Relaxed structures: Fd-3m Fe3O4(100) on Fm-3m Pd(100)

1 cell of Fe3O4(100) on 5 of Pd(100), with [01-1] along [01-3]; the film is strained by +4.6% and +4.6% in the plane and −5.1% along its normal. The learned potential PET-MAD placed the film on the substrate, for up to three pairs of terminations. DFT then relaxed up to 6 Å on each side of the interface, with the rest of the substrate held and the rest of the film rigid, and the same atoms of each slab alone.

The interface (18 Fe, 24 O and 30 Pd atoms), relaxed in r2SCAN+rVV10:
72
Lattice="2.7557 5.5115 0 -5.5115 2.7557 0 0 0 35.84" pbc="T T F"
Pd -1.376 1.379 6.943
Pd -4.132 4.134 6.943
Pd -1.376 4.134 6.943
Pd 1.38 4.134 6.943
Pd -1.376 6.89 6.943
Pd -5.511 2.756 8.862
Pd -2.755 2.756 8.862
Pd 0.001 2.756 8.862
Pd -2.755 5.512 8.862
Pd 0.001 5.512 8.862
Pd -1.377 1.379 10.794
Pd -4.132 4.135 10.794
Pd -1.377 4.135 10.794
Pd 1.379 4.135 10.794
Pd -1.377 6.891 10.794
Pd -2.756 2.754 12.729
Pd -2.76 5.512 12.73
Pd 0 5.512 12.734
Pd 2.751 5.512 12.729
Pd 0.01 2.762 12.756
Pd -1.357 1.367 14.682
Pd -4.142 4.117 14.697
Pd -1.395 4.14 14.664
Pd 1.401 4.146 14.728
Pd -1.403 6.908 14.671
Pd -2.746 2.743 16.638
Pd -0.023 2.73 16.625
Pd -0.028 5.584 16.578
Pd -2.737 5.45 16.672
Pd -2.753 8.255 16.848
Fe 1.061 4.136 18.267
Fe -0.995 6.878 18.764
Fe -2.534 3.944 18.878
O -4.441 3.284 19.024
O -1.913 2.063 19.15
O -0.529 4.811 19.055
O -2.965 6.027 19.058
Fe -0.394 1.306 19.951
O 0.357 2.757 20.967
O -2.442 4.114 20.983
Fe -0.501 4.806 20.985
O 1.648 5.341 20.965
Fe -3.014 6.071 20.991
O -1.107 6.751 20.982
Fe -3.142 2.666 21.946
Fe 0.309 2.676 22.901
O -0.32 4.705 22.941
Fe 1.682 5.426 22.904
O -1.686 1.946 22.963
O -4.592 3.397 22.965
O -3.208 6.153 22.951
Fe -1.762 5.429 23.938
Fe -1.762 1.984 24.927
O 0.279 2.621 24.889
Fe -4.518 3.362 24.927
O 1.709 5.481 24.889
O -2.477 3.999 24.964
O -1.047 6.859 24.964
Fe 0.994 4.051 25.915
O -1.814 2.01 26.866
O -4.466 3.336 26.866
Fe -2.451 4.051 26.903
O -0.436 4.766 26.941
O -3.088 6.092 26.941
Fe -1.073 6.807 26.903
Fe -0.384 1.295 27.892
O -2.425 4.103 28.843
O -1.099 6.755 28.843
O 0.331 2.725 28.918
Fe -0.384 4.74 28.88
O 1.657 5.377 28.918
Fe -3.14 6.118 28.88

The strained slab of Fd-3m Fe3O4(100) alone (18 Fe and 24 O atoms), relaxed in r2SCAN+rVV10:
42
Lattice="2.7557 5.5115 0 -5.5115 2.7557 0 0 0 24" pbc="T T F"
O -3.135 6.107 7.428
O -2.116 2.14 7.498
O -4.605 3.39 7.509
O -0.872 4.966 7.532
Fe -2.756 4.064 7.61
Fe 0.764 4.161 7.576
Fe -1.267 7.023 7.611
Fe -0.623 1.395 8.372
O 0.165 2.871 9.396
O 1.42 5.395 9.396
Fe -3.119 6.075 9.491
O -2.65 4.128 9.613
Fe -0.771 4.911 9.576
O -1.283 6.883 9.61
Fe -3.322 2.739 10.643
Fe 0.165 2.795 11.415
Fe 1.484 5.43 11.414
O -1.823 1.991 11.508
O -4.824 3.492 11.506
O -0.513 4.782 11.49
O -3.376 6.213 11.471
Fe -1.95 5.5 12.476
O 0.09 2.692 13.427
O 1.52 5.552 13.427
Fe -1.95 2.055 13.464
Fe -4.706 3.433 13.464
O -2.665 4.069 13.501
O -1.235 6.929 13.501
Fe 0.805 4.122 14.452
O -2.002 2.081 15.403
O -4.654 3.407 15.403
Fe -2.639 4.122 15.441
Fe -1.261 6.877 15.441
O -0.625 4.837 15.478
O -3.276 6.162 15.478
Fe -0.572 1.366 16.429
O -2.613 4.174 17.38
Fe -0.572 4.811 17.418
Fe -3.328 6.188 17.418
O -1.287 6.825 17.38
O 0.143 2.796 17.455
O 1.468 5.447 17.455
